Relaxed surfaces of Pd6InBi11 (Cm)

Miller indices refer to the conventional cell with roughly a = 12.9 Å, b = 12.9 Å, c = 5.7 Å, beta = 103.5°. A slab's termination, or an adsorbate's site, needn't be the most stable one. Unless it was free, the lattice is the bulk crystal's, which may come from another functional.

A (100) slab with H added as an adsorbate (22 Bi, 1 H, 2 In and 12 Pd atoms), relaxed in RPBE with the first 21 atoms held:
37
Lattice="5.7362 0 0 0 13.2304 0 0 0 25.2794" pbc="T T F"
Bi 3.079 0 6.098
Bi 2.941 4.4 6.134
Bi 2.941 8.831 6.134
Bi 5.543 2.221 6.946
Bi 5.543 11.009 6.946
Bi 5.507 6.615 6.965
Pd 2.638 2.197 7.911
Pd 2.606 6.615 7.907
Pd 2.638 11.033 7.911
Pd 4.479 0 8.591
Pd 4.437 4.422 8.581
Pd 4.437 8.808 8.581
In 1.497 0 9.273
Bi 1.472 4.405 9.371
Bi 1.472 8.826 9.371
Bi 4.187 2.176 10.43
Bi 4.211 6.615 10.447
Bi 4.187 11.055 10.43
Bi 1.403 2.186 12.332
Bi 1.403 11.044 12.332
Bi 1.406 6.615 12.364
Bi 4.158 8.809 13.445
Bi 4.102 13.208 13.427
Bi 4.06 4.401 13.459
Pd 1.259 8.844 14.229
Pd 1.137 13.217 14.237
Pd 1.143 4.372 14.274
Pd 2.974 2.17 14.885
Pd 2.999 11.018 14.907
Pd 3.042 6.616 15.009
In 0.022 6.613 15.57
Bi 0.061 11.027 15.791
Bi 0.05 2.158 15.861
Bi 2.627 4.367 16.679
Bi 2.648 13.225 16.692
Bi 2.313 8.617 16.875
H 0.624 7.757 17.379

A (100) slab with H added as an adsorbate (22 Bi, 1 H, 2 In and 12 Pd atoms), relaxed in RPBE with the first 21 atoms held:
37
Lattice="5.7362 0 0 0 13.2304 0 0 0 25.2794" pbc="T T F"
Bi 2.657 0 6.108
Bi 2.629 4.366 6.095
Bi 2.629 8.864 6.095
Bi 0.084 2.208 6.951
Bi 0.084 11.023 6.951
In 0.085 6.615 7.195
Pd 3.088 6.615 7.782
Pd 3.015 2.198 7.912
Pd 3.015 11.033 7.912
Pd 1.173 0 8.549
Pd 1.202 4.389 8.549
Pd 1.202 8.841 8.549
Bi 4.128 0 9.378
Bi 4.143 4.411 9.371
Bi 4.143 8.819 9.371
Bi 1.403 2.186 10.447
Bi 1.406 6.615 10.415
Bi 1.403 11.044 10.447
Bi 4.187 2.176 12.349
Bi 4.211 6.615 12.332
Bi 4.187 11.055 12.349
Bi 1.463 8.874 13.434
In 1.447 0.001 13.503
Bi 1.38 4.359 13.513
Pd 4.44 0.029 14.238
Pd 4.294 4.419 14.204
Pd 4.414 8.798 14.199
Pd 2.532 6.65 14.867
Pd 2.667 11.06 14.873
Pd 2.526 2.173 15
Bi 5.428 6.592 15.815
Bi 5.627 10.912 15.779
Bi 5.352 2.31 15.899
H 1.928 1.207 16.289
Bi 2.839 4.504 16.702
Bi 2.921 8.85 16.662
Bi 3.283 13.01 16.874

A (100) slab with H added as an adsorbate (22 Bi, 1 H, 2 In and 12 Pd atoms), relaxed in RPBE with the first 21 atoms held:
37
Lattice="5.7362 0 0 0 13.2304 0 0 0 25.2794" pbc="T T F"
Bi 3.079 0 6.098
Bi 2.941 4.4 6.134
Bi 2.941 8.831 6.134
Bi 5.543 2.221 6.946
Bi 5.543 11.009 6.946
Bi 5.507 6.615 6.965
Pd 2.638 2.197 7.911
Pd 2.606 6.615 7.907
Pd 2.638 11.033 7.911
Pd 4.479 0 8.591
Pd 4.437 4.422 8.581
Pd 4.437 8.808 8.581
In 1.497 0 9.273
Bi 1.472 4.405 9.371
Bi 1.472 8.826 9.371
Bi 4.187 2.176 10.43
Bi 4.211 6.615 10.447
Bi 4.187 11.055 10.43
Bi 1.403 2.186 12.332
Bi 1.403 11.044 12.332
Bi 1.406 6.615 12.364
Bi 4.131 0 13.305
Bi 4.101 4.516 13.557
Bi 4.101 8.715 13.557
Pd 1.155 0 14.191
Pd 1.216 4.411 14.306
Pd 1.216 8.82 14.306
Pd 3 2.157 14.796
Pd 3 11.073 14.796
Pd 3.136 6.615 15.46
In 0.243 6.615 15.664
Bi 0.029 2.175 15.825
Bi 0.029 11.055 15.825
Bi 2.588 0 16.659
Bi 2.583 4.116 16.787
H 4.144 6.615 16.778
Bi 2.583 9.115 16.787

A (100) slab with H added as an adsorbate (22 Bi, 1 H, 2 In and 12 Pd atoms), relaxed in RPBE with the first 21 atoms held:
37
Lattice="5.7362 0 0 0 13.2304 0 0 0 25.2794" pbc="T T F"
Bi 3.079 0 6.098
Bi 2.941 4.4 6.134
Bi 2.941 8.831 6.134
Bi 5.543 2.221 6.946
Bi 5.543 11.009 6.946
Bi 5.507 6.615 6.965
Pd 2.638 2.197 7.911
Pd 2.606 6.615 7.907
Pd 2.638 11.033 7.911
Pd 4.479 0 8.591
Pd 4.437 4.422 8.581
Pd 4.437 8.808 8.581
In 1.497 0 9.273
Bi 1.472 4.405 9.371
Bi 1.472 8.826 9.371
Bi 4.187 2.176 10.43
Bi 4.211 6.615 10.447
Bi 4.187 11.055 10.43
Bi 1.403 2.186 12.332
Bi 1.403 11.044 12.332
Bi 1.406 6.615 12.364
Bi 4.089 13.153 13.386
Bi 4.07 8.772 13.468
Bi 4.129 4.494 13.561
Pd 1.144 0.001 14.223
Pd 1.174 8.843 14.245
Pd 1.253 4.408 14.295
Pd 3.015 2.14 14.826
Pd 2.932 10.983 14.918
Pd 3.189 6.627 15.297
In 0.228 6.627 15.635
Bi 0.069 2.21 15.836
Bi 5.665 11.111 15.783
Bi 2.705 4.205 16.75
H 3.718 7.466 16.658
Bi 2.619 13.217 16.679
Bi 2.233 8.985 16.909

A (100) slab with CO added as an adsorbate (22 Bi, 1 C, 2 In, 1 O and 12 Pd atoms), relaxed in RPBE with the first 21 atoms held:
38
Lattice="5.7362 0 0 0 13.2304 0 0 0 25.2794" pbc="T T F"
Bi 3.079 0 6.098
Bi 2.941 4.4 6.134
Bi 2.941 8.831 6.134
Bi 5.543 2.221 6.946
Bi 5.543 11.009 6.946
Bi 5.507 6.615 6.965
Pd 2.638 2.197 7.911
Pd 2.606 6.615 7.907
Pd 2.638 11.033 7.911
Pd 4.479 0 8.591
Pd 4.437 4.422 8.581
Pd 4.437 8.808 8.581
In 1.497 0 9.273
Bi 1.472 4.405 9.371
Bi 1.472 8.826 9.371
Bi 4.187 2.176 10.43
Bi 4.211 6.615 10.447
Bi 4.187 11.055 10.43
Bi 1.403 2.186 12.332
Bi 1.403 11.044 12.332
Bi 1.406 6.615 12.364
Bi 4.266 0 13.337
Bi 4.14 4.868 14.09
Bi 4.14 8.362 14.09
Pd 1.326 0 14.182
Pd 1.237 4.301 14.245
Pd 1.237 8.93 14.245
Pd 3.122 2.189 14.796
Pd 3.122 11.041 14.796
Bi 0.142 2.093 15.788
In 1.15 6.615 15.764
Bi 0.142 11.138 15.788
Pd 4.192 6.615 16.547
Bi 2.821 0 16.61
Bi 2.711 4.115 16.881
Bi 2.711 9.116 16.881
C 4.845 6.615 18.364
O 5.177 6.615 19.475

A (100) slab with CO added as an adsorbate (22 Bi, 1 C, 2 In, 1 O and 12 Pd atoms), relaxed in RPBE with the first 21 atoms held:
38
Lattice="5.7362 0 0 0 13.2304 0 0 0 25.2794" pbc="T T F"
Bi 3.079 0 6.098
Bi 2.941 4.4 6.134
Bi 2.941 8.831 6.134
Bi 5.543 2.221 6.946
Bi 5.543 11.009 6.946
Bi 5.507 6.615 6.965
Pd 2.638 2.197 7.911
Pd 2.606 6.615 7.907
Pd 2.638 11.033 7.911
Pd 4.479 0 8.591
Pd 4.437 4.422 8.581
Pd 4.437 8.808 8.581
In 1.497 0 9.273
Bi 1.472 4.405 9.371
Bi 1.472 8.826 9.371
Bi 4.187 2.176 10.43
Bi 4.211 6.615 10.447
Bi 4.187 11.055 10.43
Bi 1.403 2.186 12.332
Bi 1.403 11.044 12.332
Bi 1.406 6.615 12.364
Bi 4.151 0.001 13.369
Bi 4.114 4.453 13.477
Bi 4.114 8.777 13.48
Pd 1.179 0 14.225
Pd 1.194 4.389 14.263
Pd 1.195 8.841 14.264
Pd 3.022 2.177 14.836
Pd 3.022 11.055 14.836
Pd 3.046 6.615 15.118
In 0.079 6.615 15.628
Bi 0.086 2.2 15.84
Bi 0.087 11.031 15.84
Bi 2.68 0 16.663
Bi 2.7 4.293 16.695
Bi 2.703 8.938 16.694
C 3.196 8.802 21.225
O 4.073 8.265 21.718

A (100) slab (22 Bi, 2 In and 12 Pd atoms), relaxed in RPBE with the first 21 atoms held:
36
Lattice="5.7362 0 0 0 13.2304 0 0 0 25.2794" pbc="T T F"
Bi 3.079 0 6.098
Bi 2.941 4.4 6.134
Bi 2.941 8.831 6.134
Bi 5.543 2.221 6.946
Bi 5.543 11.009 6.946
Bi 5.507 6.615 6.965
Pd 2.638 2.197 7.911
Pd 2.606 6.615 7.907
Pd 2.638 11.033 7.911
Pd 4.479 0 8.591
Pd 4.437 4.422 8.581
Pd 4.437 8.808 8.581
In 1.497 0 9.273
Bi 1.472 4.405 9.371
Bi 1.472 8.826 9.371
Bi 4.187 2.176 10.43
Bi 4.211 6.615 10.447
Bi 4.187 11.055 10.43
Bi 1.403 2.186 12.332
Bi 1.403 11.044 12.332
Bi 1.406 6.615 12.364
Bi 4.165 0 13.351
Bi 4.124 4.47 13.484
Bi 4.124 8.76 13.484
Pd 1.194 0 14.217
Pd 1.212 4.38 14.265
Pd 1.212 8.85 14.265
Pd 3.036 2.171 14.82
Pd 3.036 11.059 14.82
Pd 3.044 6.615 15.15
In 0.098 6.615 15.621
Bi 0.101 2.187 15.846
Bi 0.101 11.044 15.846
Bi 2.705 0 16.654
Bi 2.746 4.276 16.692
Bi 2.746 8.954 16.692
